Relaxed structures: Ni(001) on Ta-ended TaN(0001) (tungsten carbide structure)

The metal film is strained to fit the substrate, and the learned potential PET-MAD placed it. DFT then relaxed the substrate's upper half and the film's two nearest planes, with the rest of the film rigid.

The substrate's slab alone (15 N and 15 Ta atoms), relaxed in r2SCAN+rVV10:
30
Lattice="0 5.0746 0 -7.3246 2.5373 0 0 0 25.0955" pbc="T T F"
N -1.464 0.846 5.5
N -5.859 3.384 5.5
N -2.929 3.383 5.5
N -7.324 5.921 5.5
N -4.394 5.921 5.5
Ta 0 0 6.539
Ta -4.395 2.537 6.539
Ta -1.465 2.537 6.539
Ta -5.859 5.074 6.539
Ta -2.93 5.074 6.539
N -1.465 0.846 8.089
N -5.86 3.383 8.089
N -2.93 3.383 8.089
N 0 3.383 8.089
N -4.395 5.92 8.089
Ta 0 0 9.497
Ta -4.395 2.537 9.497
Ta -1.465 2.537 9.497
Ta -5.86 5.074 9.497
Ta -2.93 5.074 9.497
N -1.465 0.846 10.913
N -5.86 3.383 10.913
N -2.93 3.383 10.913
N 0 3.383 10.913
N -4.395 5.92 10.913
Ta -4.397 2.534 12.369
Ta -1.468 2.534 12.369
Ta -5.862 5.072 12.369
Ta -2.932 5.072 12.369
Ta -0.003 5.072 12.369

The strained film alone (24 Ni atoms), relaxed in r2SCAN+rVV10:
24
Lattice="0 5.0746 0 -7.3246 2.5373 0 0 0 25.0955" pbc="T T F"
Ni -1.466 0.632 14.715
Ni -6.349 3.169 14.715
Ni -3.907 3.169 14.715
Ni -1.466 3.169 14.715
Ni -6.349 5.706 14.715
Ni -3.908 5.706 14.715
Ni -5.128 1.9 16.351
Ni -2.687 1.9 16.351
Ni -0.245 1.9 16.351
Ni -5.128 4.437 16.351
Ni -2.687 4.437 16.351
Ni -0.245 4.437 16.351
Ni -1.467 0.63 18.085
Ni -6.35 3.168 18.085
Ni -3.908 3.168 18.085
Ni -1.467 3.168 18.085
Ni -6.35 5.705 18.085
Ni -3.908 5.705 18.085
Ni -5.129 1.899 19.818
Ni -2.687 1.899 19.818
Ni -0.246 1.899 19.818
Ni -5.129 4.436 19.818
Ni -2.687 4.436 19.818
Ni -0.246 4.436 19.818
